Relaxed structures: Fm-3m NaCl(100) on Imma MgB7(010)

6 cells of NaCl(100) on 2 of MgB7(010), with [011] along [001]; the film is strained by +3.1% and +1.1% in the plane and −0.6% along its normal. The learned potential PET-MAD placed the film on the substrate, for up to three pairs of terminations. DFT then relaxed up to 6 Å on each side of the interface, with the rest of the substrate held and the rest of the film rigid, and the same atoms of each slab alone.

The interface (224 B, 42 Cl, 32 Mg and 42 Na atoms), relaxed in r2SCAN+rVV10:
340
Lattice="0 8.0925 0 -11.909 0 0 0 0 53.76" pbc="T T F"
Mg -7.411 1.989 7.141
Mg -1.456 1.989 7.141
Mg -5.974 5.217 7.612
Mg -0.02 5.217 7.612
B -8.909 4.261 8.125
B -2.955 4.261 8.125
B -5.965 7.854 8.054
B -0.011 7.854 8.054
B -11.88 3.065 8.367
B -5.925 3.065 8.367
B -8.952 0.984 8.512
B -2.997 0.984 8.512
B -11.883 1.389 8.813
B -5.928 1.389 8.813
B -8.94 2.672 8.815
B -2.985 2.672 8.815
B -7.411 0.346 8.909
B -1.456 0.346 8.909
B -10.451 0.353 8.905
B -4.497 0.353 8.905
B -10.388 3.699 8.91
B -7.455 3.698 8.94
B -4.434 3.699 8.91
B -1.501 3.698 8.94
B -9.858 5.392 9.102
B -7.998 5.39 9.113
B -3.904 5.392 9.102
B -2.043 5.39 9.113
B -10.96 6.776 9.127
B -6.895 6.773 9.134
B -5.006 6.776 9.127
B -0.94 6.773 9.134
B -10.977 1.325 10.398
B -6.882 1.327 10.409
B -5.022 1.325 10.398
B -0.928 1.327 10.409
B -9.859 2.719 10.41
B -7.999 2.719 10.428
B -3.904 2.719 10.41
B -2.045 2.719 10.428
B -10.394 4.409 10.572
B -7.463 4.406 10.588
B -4.439 4.409 10.572
B -1.508 4.406 10.588
B -8.93 5.47 10.625
B -2.976 5.47 10.625
B -5.954 6.676 10.639
B 0.001 6.676 10.639
B -10.438 7.732 10.573
B -7.427 7.734 10.579
B -4.483 7.732 10.573
B -1.473 7.734 10.579
B -11.907 4.97 11.258
B -5.953 4.97 11.258
B -8.931 7.168 11.263
B -2.977 7.168 11.263
B -11.908 0.204 11.475
B -5.953 0.204 11.475
B -8.932 3.841 11.476
B -2.978 3.841 11.476
Mg -8.932 1.097 12.341
Mg -2.977 1.097 12.341
Mg -5.955 2.95 12.341
Mg 0 2.95 12.341
Mg -10.42 6.069 12.341
Mg -7.443 6.069 12.341
Mg -4.466 6.069 12.341
Mg -1.489 6.069 12.341
B -5.955 0.198 13.212
B 0 0.198 13.212
B -8.932 3.848 13.212
B -2.977 3.848 13.212
B -5.955 4.98 13.469
B 0 4.98 13.469
B -8.932 7.159 13.469
B -2.977 7.159 13.469
B -10.403 4.408 14.131
B -7.461 4.408 14.131
B -4.448 4.408 14.131
B -1.506 4.408 14.131
B -8.932 5.473 14.084
B -2.977 5.473 14.084
B -5.955 6.666 14.084
B 0 6.666 14.084
B -10.438 7.731 14.131
B -7.426 7.731 14.131
B -4.483 7.731 14.131
B -1.471 7.731 14.131
B -10.982 1.322 14.279
B -6.881 1.322 14.279
B -5.027 1.322 14.279
B -0.927 1.322 14.279
B -9.859 2.724 14.279
B -8.005 2.724 14.279
B -3.904 2.724 14.279
B -2.05 2.724 14.279
B -9.859 5.368 15.611
B -8.005 5.368 15.611
B -3.904 5.368 15.611
B -2.05 5.368 15.611
B -10.982 6.771 15.611
B -6.881 6.771 15.611
B -5.027 6.771 15.611
B -0.927 6.771 15.611
B -10.438 0.361 15.76
B -7.426 0.361 15.76
B -4.483 0.361 15.76
B -1.471 0.361 15.76
B -5.955 1.427 15.806
B 0 1.427 15.806
B -8.932 2.619 15.806
B -2.977 2.619 15.806
B -10.403 3.685 15.76
B -7.461 3.685 15.76
B -4.448 3.685 15.76
B -1.506 3.685 15.76
B -8.932 0.934 16.422
B -2.977 0.934 16.422
B -5.955 3.113 16.422
B 0 3.113 16.422
B -8.932 4.244 16.678
B -2.977 4.244 16.678
B -5.955 7.894 16.678
B 0 7.894 16.678
Mg -10.42 2.023 17.549
Mg -7.443 2.023 17.549
Mg -4.466 2.023 17.549
Mg -1.489 2.023 17.549
Mg -5.955 5.143 17.549
Mg 0 5.143 17.549
Mg -8.932 6.996 17.549
Mg -2.977 6.996 17.549
B -8.932 4.244 18.42
B -2.977 4.244 18.42
B -5.955 7.894 18.42
B 0 7.894 18.42
B -8.932 0.934 18.677
B -2.977 0.934 18.677
B -5.955 3.113 18.677
B 0 3.113 18.677
B -10.438 0.361 19.339
B -7.426 0.361 19.339
B -4.484 0.361 19.339
B -1.471 0.361 19.339
B -5.955 1.427 19.292
B 0 1.427 19.292
B -8.932 2.619 19.292
B -2.977 2.619 19.292
B -10.403 3.685 19.339
B -7.461 3.685 19.339
B -4.448 3.685 19.339
B -1.506 3.685 19.339
B -9.859 5.368 19.487
B -8.005 5.368 19.487
B -3.904 5.368 19.487
B -2.05 5.368 19.487
B -10.982 6.771 19.487
B -6.881 6.771 19.487
B -5.027 6.771 19.487
B -0.927 6.771 19.487
B -10.982 1.322 20.82
B -6.881 1.322 20.82
B -5.027 1.322 20.82
B -0.927 1.322 20.82
B -9.859 2.724 20.82
B -8.005 2.724 20.82
B -3.904 2.724 20.82
B -2.05 2.724 20.82
B -10.403 4.408 20.968
B -7.461 4.408 20.968
B -4.448 4.408 20.968
B -1.506 4.408 20.968
B -8.932 5.473 21.014
B -2.977 5.473 21.014
B -5.955 6.666 21.014
B 0 6.666 21.014
B -10.438 7.731 20.968
B -7.426 7.731 20.968
B -4.483 7.731 20.968
B -1.471 7.731 20.968
B -5.955 4.98 21.63
B 0 4.98 21.63
B -8.932 7.159 21.63
B -2.977 7.159 21.63
B -5.955 0.198 21.886
B 0 0.198 21.886
B -8.932 3.848 21.886
B -2.977 3.848 21.886
Mg -8.932 1.097 22.757
Mg -2.977 1.097 22.757
Mg -5.955 2.95 22.757
Mg 0 2.95 22.757
Mg -10.42 6.069 22.757
Mg -7.443 6.069 22.757
Mg -4.466 6.069 22.757
Mg -1.489 6.069 22.757
B -0.005 0.222 23.625
B -2.981 3.832 23.627
B -5.955 0.226 23.664
B -8.936 3.829 23.658
B -5.956 4.974 23.876
B 0 4.976 23.873
B -8.933 7.162 23.869
B -2.976 7.164 23.872
B -4.449 4.408 24.533
B -1.505 4.41 24.537
B -8.931 5.465 24.481
B -2.976 5.46 24.469
B -5.951 6.669 24.487
B -0.007 6.677 24.48
B -10.447 7.739 24.514
B -7.432 7.734 24.546
B -4.474 7.736 24.534
B -1.471 7.736 24.546
B -10.41 4.405 24.554
B -7.462 4.397 24.551
B -10.982 1.332 24.7
B -6.888 1.332 24.736
B -5.027 1.337 24.733
B -0.932 1.328 24.719
B -9.859 2.718 24.747
B -8.009 2.717 24.75
B -3.91 2.727 24.725
B -2.042 2.726 24.713
B -9.854 5.386 25.995
B -7.999 5.38 25.998
B -3.891 5.362 25.978
B -2.036 5.36 25.976
B -6.917 6.722 25.999
B -4.991 6.729 26
B -10.997 6.776 25.973
B -0.924 6.77 26.001
B -10.428 0.362 26.122
B -7.461 0.347 26.215
B -4.479 0.352 26.212
B -1.456 0.358 26.211
B -2.942 2.644 26.243
B -10.361 3.702 26.239
B -7.471 3.689 26.219
B -4.413 3.708 26.192
B -1.52 3.69 26.19
B -5.966 1.383 26.326
B -0.014 1.361 26.282
B -8.902 2.616 26.34
B -0.002 3.043 26.536
B -5.95 3.051 26.58
B -2.968 0.993 26.737
B -5.973 7.866 26.785
B -8.913 0.918 26.852
B -8.916 4.294 27.044
B -2.986 4.294 27.119
B -11.875 7.882 27.112
Mg -2.809 6.924 27.529
Mg -9.632 6.992 27.829
Mg -10.447 1.871 28.012
Mg -4.008 2.485 28.213
Na -0.881 4.408 28.898
Cl -5.952 2.54 29.838
Na -8.199 4.462 29.782
Na -8.005 0.579 29.899
Na -0.307 0.267 30.014
Cl -6.226 6.574 30.041
Cl -2.35 6.622 30.035
Cl -2.473 2.307 30.225
Cl -10.769 2.788 30.158
Na -4.233 4.739 30.154
Cl -10.022 6.487 30.205
Na -4.336 0.315 30.414
Cl -8.243 0.569 32.765
Cl -8.235 4.469 32.798
Cl -0.324 0.453 32.861
Na -10.319 2.549 32.88
Na -6.252 2.537 32.897
Na -2.259 2.536 32.918
Cl -4.303 4.562 32.876
Cl -0.361 4.559 32.949
Na -10.254 6.503 32.889
Na -6.364 6.54 32.856
Na -2.26 6.533 32.934
Cl -4.324 0.463 32.994
Na -8.271 0.488 35.657
Na -4.301 0.488 35.657
Na -0.331 0.488 35.657
Cl -10.255 2.512 35.657
Cl -6.286 2.512 35.657
Cl -2.316 2.512 35.657
Na -8.271 4.535 35.657
Na -4.301 4.535 35.657
Na -0.331 4.535 35.657
Cl -10.255 6.558 35.657
Cl -6.286 6.558 35.657
Cl -2.316 6.558 35.657
Cl -8.271 0.488 38.415
Cl -4.301 0.488 38.415
Cl -0.331 0.488 38.415
Na -10.255 2.512 38.415
Na -6.286 2.512 38.415
Na -2.316 2.512 38.415
Cl -8.271 4.535 38.415
Cl -4.301 4.535 38.415
Cl -0.331 4.535 38.415
Na -10.255 6.558 38.415
Na -6.286 6.558 38.415
Na -2.316 6.558 38.415
Na -8.271 0.488 41.174
Na -4.301 0.488 41.174
Na -0.331 0.488 41.174
Cl -10.255 2.512 41.174
Cl -6.286 2.512 41.174
Cl -2.316 2.512 41.174
Na -8.271 4.535 41.174
Na -4.301 4.535 41.174
Na -0.331 4.535 41.174
Cl -10.255 6.558 41.174
Cl -6.286 6.558 41.174
Cl -2.316 6.558 41.174
Cl -8.27 0.486 43.921
Cl -4.3 0.486 43.921
Cl -0.331 0.486 43.921
Cl -8.27 4.533 43.921
Cl -4.3 4.533 43.921
Cl -0.331 4.533 43.921
Na -10.243 2.516 43.952
Na -6.274 2.516 43.952
Na -2.304 2.516 43.952
Na -10.243 6.562 43.952
Na -6.274 6.562 43.952
Na -2.304 6.562 43.952
Na -8.267 0.487 46.64
Na -4.297 0.487 46.64
Na -0.328 0.487 46.64
Na -8.267 4.533 46.64
Na -4.297 4.533 46.64
Na -0.328 4.533 46.64
Cl -10.253 2.508 46.742
Cl -6.283 2.508 46.742
Cl -2.314 2.508 46.742
Cl -10.253 6.554 46.742
Cl -6.283 6.554 46.742
Cl -2.314 6.554 46.742

The strained slab of Fm-3m NaCl(100) alone (42 Cl and 42 Na atoms), relaxed in r2SCAN+rVV10:
84
Lattice="0 8.0925 0 -11.909 0 0 0 0 30.24" pbc="T T F"
Cl -10.412 2.493 6.796
Cl -6.442 2.494 6.796
Cl -2.47 2.49 6.795
Cl -10.412 6.537 6.796
Cl -6.438 6.541 6.797
Cl -2.47 6.534 6.796
Na -8.418 0.475 6.898
Na -4.462 0.459 6.899
Na -0.488 0.467 6.899
Na -8.428 4.512 6.899
Na -4.449 4.516 6.898
Na -0.484 4.511 6.9
Cl -8.427 0.471 9.612
Cl -4.457 0.469 9.612
Cl -0.488 0.469 9.612
Na -10.413 2.491 9.577
Na -6.44 2.493 9.577
Na -2.474 2.491 9.574
Cl -8.427 4.515 9.611
Cl -4.458 4.516 9.612
Cl -0.487 4.515 9.613
Na -10.41 6.539 9.575
Na -6.442 6.538 9.579
Na -2.469 6.537 9.579
Na -8.428 0.473 12.36
Na -4.458 0.473 12.36
Na -0.488 0.473 12.36
Cl -10.412 2.496 12.36
Cl -6.443 2.496 12.36
Cl -2.473 2.496 12.36
Na -8.428 4.519 12.36
Na -4.458 4.519 12.36
Na -0.488 4.519 12.36
Cl -10.412 6.542 12.36
Cl -6.443 6.542 12.36
Cl -2.473 6.542 12.36
Cl -8.428 0.473 15.118
Cl -4.458 0.473 15.118
Cl -0.488 0.473 15.118
Na -10.412 2.496 15.118
Na -6.443 2.496 15.118
Na -2.473 2.496 15.118
Cl -8.428 4.519 15.118
Cl -4.458 4.519 15.118
Cl -0.488 4.519 15.118
Na -10.412 6.542 15.118
Na -6.443 6.542 15.118
Na -2.473 6.542 15.118
Na -8.428 0.473 17.877
Na -4.458 0.473 17.877
Na -0.488 0.473 17.877
Cl -10.412 2.496 17.877
Cl -6.443 2.496 17.877
Cl -2.473 2.496 17.877
Na -8.428 4.519 17.877
Na -4.458 4.519 17.877
Na -0.488 4.519 17.877
Cl -10.412 6.542 17.877
Cl -6.443 6.542 17.877
Cl -2.473 6.542 17.877
Cl -8.427 0.471 20.624
Cl -4.457 0.471 20.624
Cl -0.488 0.471 20.624
Cl -8.427 4.517 20.624
Cl -4.457 4.517 20.624
Cl -0.488 4.517 20.624
Na -10.4 2.5 20.655
Na -6.431 2.5 20.655
Na -2.461 2.5 20.655
Na -10.4 6.547 20.655
Na -6.431 6.547 20.655
Na -2.461 6.547 20.655
Na -8.424 0.471 23.344
Na -4.454 0.471 23.344
Na -0.485 0.471 23.344
Na -8.424 4.517 23.344
Na -4.454 4.517 23.344
Na -0.485 4.517 23.344
Cl -10.41 2.492 23.445
Cl -6.44 2.492 23.445
Cl -2.471 2.492 23.445
Cl -10.41 6.538 23.445
Cl -6.44 6.538 23.445
Cl -2.471 6.538 23.445
